Relaxed structures: P63/mmc BN(0001) on Pmna PdP2O6(010)

10 cells of BN(0001) on 1 of PdP2O6(010), with [1-100] along [001]; the film is strained by +0.2% and −4.3% in the plane and −1.0% along its normal. The learned potential PET-MAD placed the film on the substrate, for up to three pairs of terminations. DFT then relaxed up to 6 Å on each side of the interface, with the rest of the substrate held and the rest of the film rigid, and the same atoms of each slab alone.

The interface (60 B, 60 N, 60 O, 20 P and 10 Pd atoms), relaxed in r2SCAN+rVV10:
210
Lattice="4.148 0 0 0 12.543 0 0 0 56" pbc="T T F"
O 3.577 1.114 6.556
O 2.644 5.205 6.629
O 1.051 3.144 6.691
P 0.037 2.129 7.405
P 2.053 4.141 7.436
O 3.125 3.135 8.072
O 0.863 1.599 8.613
O 1.225 4.637 8.658
Pd 0.08 0.106 9.565
Pd 2.007 6.159 9.559
O 2.776 7.687 10.695
O 3.44 11.132 10.703
O 3.34 1.437 10.8
O 2.895 4.84 10.816
O 1.038 3.137 11.131
O 1.035 9.409 11.099
P 4.144 2.166 11.836
P 2.08 4.105 11.839
P 2.069 8.413 11.794
P 0.002 10.401 11.797
O 3.108 9.408 12.489
O 3.111 3.134 12.57
O 0.767 1.421 12.874
O 1.307 4.851 12.874
O 1.307 7.692 12.874
O 0.767 11.122 12.874
Pd 0 0 14.051
Pd 2.074 6.271 14.051
O 3.381 1.421 15.228
O 2.841 4.851 15.228
O 2.841 7.692 15.228
O 3.381 11.122 15.228
O 1.037 3.136 15.576
O 1.037 9.407 15.576
P 0 2.156 16.279
P 2.074 4.116 16.279
P 2.074 8.427 16.279
P 0 10.387 16.279
O 3.111 3.136 16.982
O 3.111 9.407 16.982
O 0.767 1.421 17.33
O 1.307 4.851 17.33
O 1.307 7.692 17.33
O 0.767 11.122 17.33
Pd 0 0 18.507
Pd 2.074 6.271 18.507
O 3.381 1.421 19.684
O 2.841 4.851 19.684
O 2.841 7.692 19.684
O 3.381 11.122 19.684
O 1.037 3.136 20.032
O 1.037 9.407 20.032
P 0 2.156 20.735
P 2.074 4.116 20.735
P 2.074 8.427 20.735
P 0 10.387 20.735
O 3.111 3.136 21.438
O 3.111 9.407 21.438
O 0.767 1.421 21.786
O 1.307 4.851 21.786
O 1.307 7.692 21.786
O 0.767 11.122 21.786
Pd 0 0 22.963
Pd 2.074 6.271 22.963
O 2.857 7.712 24.085
O 3.341 11.115 24.084
O 3.411 1.392 24.209
O 2.81 4.882 24.21
O 1.023 9.412 24.407
O 1.035 3.135 24.548
P 2.068 8.439 25.129
P 4.133 10.389 25.131
P 0.009 2.149 25.262
P 2.065 4.122 25.261
O 3.103 9.411 25.848
O 3.111 3.135 25.949
O 1.261 7.688 26.148
O 0.79 11.141 26.151
O 0.738 1.452 26.37
O 1.333 4.822 26.368
Pd 2.098 6.38 27.422
Pd 4.08 12.449 27.412
O 2.878 7.865 28.392
O 3.256 10.983 28.372
O 0.991 9.429 28.868
P 4.087 10.433 29.544
P 2.043 8.431 29.555
O 3.065 9.437 30.277
O 0.564 11.4 30.443
O 1.422 7.485 30.481
N 2.082 1.282 33.085
B 3.481 1.281 33.114
N 0.007 2.538 33.062
B 1.407 2.537 33.063
N 2.08 3.794 33.06
B 3.481 3.795 33.067
N 0.006 5.049 33.094
B 1.406 5.052 33.113
N 0.007 0.033 33.207
B 1.405 0.027 33.158
N 2.08 6.3 33.202
B 3.479 6.305 33.171
N 0.004 7.557 33.235
B 1.404 7.556 33.206
B 1.406 10.066 33.246
N 2.084 11.32 33.223
B 3.482 11.32 33.222
N 2.079 8.811 33.259
B 3.479 8.811 33.251
N 0.007 10.065 33.269
B 0.036 0.017 36.427
N 1.435 0.015 36.431
B 2.108 1.27 36.406
N 3.507 1.271 36.407
B 0.035 2.525 36.392
N 1.434 2.525 36.389
B 2.107 3.78 36.392
N 3.507 3.778 36.389
B 0.032 5.033 36.405
N 1.431 5.034 36.406
B 2.11 6.287 36.426
N 3.509 6.288 36.43
B 0.037 7.542 36.447
B 2.113 11.305 36.45
N 1.437 7.541 36.453
B 2.111 8.796 36.461
N 3.51 8.796 36.466
B 0.038 10.05 36.461
N 1.437 10.052 36.466
N 3.513 11.305 36.454
B 1.334 0.023 39.694
N 4.083 0.023 39.693
N 2.009 1.277 39.693
B 3.408 1.278 39.694
B 1.334 2.532 39.694
N 4.083 2.532 39.693
N 2.009 3.786 39.693
B 3.408 3.786 39.694
B 1.334 5.04 39.694
N 4.083 5.04 39.693
N 2.009 6.295 39.693
B 3.408 6.295 39.694
B 1.334 7.549 39.694
N 4.083 7.549 39.693
N 2.009 8.803 39.693
B 3.408 8.803 39.694
B 1.334 10.058 39.694
N 4.083 10.057 39.693
N 2.009 11.312 39.693
B 3.408 11.312 39.694
N 1.336 0.024 42.898
B 4.084 0.024 42.897
B 2.01 1.278 42.897
N 3.41 1.278 42.898
N 1.336 2.533 42.898
B 4.084 2.533 42.897
B 2.01 3.787 42.897
N 3.41 3.787 42.898
N 1.336 5.041 42.898
B 4.084 5.041 42.897
B 2.01 6.296 42.897
N 3.41 6.295 42.898
N 1.336 7.55 42.898
B 4.084 7.55 42.897
B 2.01 8.804 42.897
N 3.41 8.804 42.898
N 1.336 10.058 42.898
B 4.084 10.059 42.897
B 2.01 11.313 42.897
N 3.41 11.313 42.898
B 1.305 0.007 46.188
N 4.054 0.007 46.188
N 1.98 1.261 46.188
B 3.379 1.261 46.188
B 1.305 2.515 46.188
N 4.054 2.515 46.188
N 1.98 3.769 46.188
B 3.379 3.77 46.188
B 1.305 5.024 46.188
N 4.054 5.024 46.188
N 1.98 6.278 46.188
B 3.379 6.278 46.188
B 1.305 7.532 46.188
N 4.054 7.532 46.188
N 1.98 8.787 46.188
B 3.379 8.787 46.188
B 1.305 10.041 46.188
N 4.054 10.041 46.188
N 1.98 11.295 46.188
B 3.379 11.295 46.188
N 1.366 0.023 49.487
B 4.115 0.023 49.489
B 2.041 1.278 49.489
N 3.44 1.278 49.487
N 1.366 2.532 49.487
B 4.115 2.532 49.489
B 2.041 3.786 49.489
N 3.44 3.786 49.487
N 1.366 5.04 49.487
B 4.115 5.04 49.489
B 2.041 6.295 49.489
N 3.44 6.295 49.487
N 1.366 7.549 49.487
B 4.115 7.549 49.489
B 2.041 8.803 49.489
N 3.44 8.803 49.487
N 1.366 10.058 49.487
B 4.115 10.058 49.489
B 2.041 11.312 49.489
N 3.44 11.312 49.487

The strained slab of P63/mmc BN(0001) alone (60 B and 60 N atoms), relaxed in r2SCAN+rVV10:
120
Lattice="4.148 0 0 0 12.543 0 0 0 30.24" pbc="T T F"
N 1.992 1.236 6.931
B 3.392 1.236 6.934
B 1.317 2.49 6.934
N 4.066 2.491 6.931
N 1.991 3.745 6.931
B 3.391 3.745 6.934
B 1.317 5 6.935
N 4.066 4.999 6.931
N 1.993 6.254 6.931
B 3.392 6.253 6.934
B 1.317 7.508 6.934
N 4.066 7.508 6.931
N 1.992 8.762 6.931
B 3.391 8.762 6.934
B 1.317 10.016 6.934
N 4.065 10.016 6.931
N 1.992 11.27 6.931
B 3.391 11.271 6.934
B 1.317 12.525 6.934
N 4.066 12.525 6.931
N 1.366 0.003 10.231
B 4.114 0.003 10.231
B 2.041 1.257 10.231
N 3.44 1.258 10.231
N 1.367 2.511 10.231
B 4.115 2.511 10.232
B 2.041 3.765 10.231
N 3.441 3.765 10.231
N 1.366 5.019 10.231
B 4.114 5.02 10.231
B 2.04 6.274 10.231
N 3.439 6.274 10.231
N 1.365 7.529 10.231
B 4.114 7.528 10.231
B 2.041 8.783 10.231
N 3.441 8.783 10.231
N 1.367 10.037 10.231
B 4.115 10.038 10.231
B 2.04 11.292 10.231
N 3.439 11.292 10.231
B 1.333 0.008 13.519
N 4.082 0.008 13.519
N 2.008 1.262 13.519
B 3.407 1.262 13.519
B 1.333 2.517 13.519
N 4.082 2.517 13.519
N 2.008 3.771 13.519
B 3.407 3.771 13.519
B 1.333 5.025 13.519
N 4.082 5.025 13.519
N 2.008 6.279 13.519
B 3.407 6.28 13.519
B 1.333 7.534 13.519
N 4.082 7.534 13.519
N 2.008 8.788 13.519
B 3.407 8.788 13.519
B 1.333 10.043 13.519
N 4.082 10.042 13.519
N 2.008 11.297 13.519
B 3.407 11.297 13.519
N 1.335 0.009 16.723
B 4.083 0.009 16.723
B 2.009 1.263 16.723
N 3.409 1.263 16.723
N 1.335 2.518 16.723
B 4.083 2.518 16.723
B 2.009 3.772 16.723
N 3.409 3.772 16.723
N 1.335 5.026 16.723
B 4.083 5.026 16.723
B 2.009 6.281 16.723
N 3.409 6.28 16.723
N 1.335 7.535 16.723
B 4.083 7.535 16.723
B 2.009 8.789 16.723
N 3.409 8.789 16.723
N 1.335 10.043 16.723
B 4.083 10.043 16.723
B 2.009 11.298 16.723
N 3.409 11.298 16.723
N 1.979 1.246 20.014
B 3.378 1.246 20.014
B 1.304 2.5 20.014
N 4.053 2.5 20.014
N 1.979 3.754 20.014
B 3.378 3.755 20.014
B 1.304 5.009 20.014
N 4.053 5.009 20.014
N 1.979 6.263 20.014
B 3.378 6.263 20.014
B 1.304 7.517 20.014
N 4.053 7.517 20.014
N 1.979 8.772 20.014
B 3.378 8.772 20.014
B 1.304 10.026 20.014
N 4.053 10.026 20.014
N 1.979 11.28 20.014
B 3.378 11.28 20.014
B 1.304 12.535 20.014
N 4.053 12.534 20.014
N 1.365 0.008 23.313
B 4.114 0.008 23.315
B 2.04 1.262 23.315
N 3.439 1.262 23.313
N 1.365 2.517 23.313
B 4.114 2.517 23.315
B 2.04 3.771 23.315
N 3.439 3.771 23.313
N 1.365 5.025 23.313
B 4.114 5.025 23.315
B 2.04 6.28 23.315
N 3.439 6.28 23.313
N 1.365 7.534 23.313
B 4.114 7.534 23.315
B 2.04 8.788 23.315
N 3.439 8.788 23.313
N 1.365 10.043 23.313
B 4.114 10.043 23.315
B 2.04 11.297 23.315
N 3.439 11.297 23.313
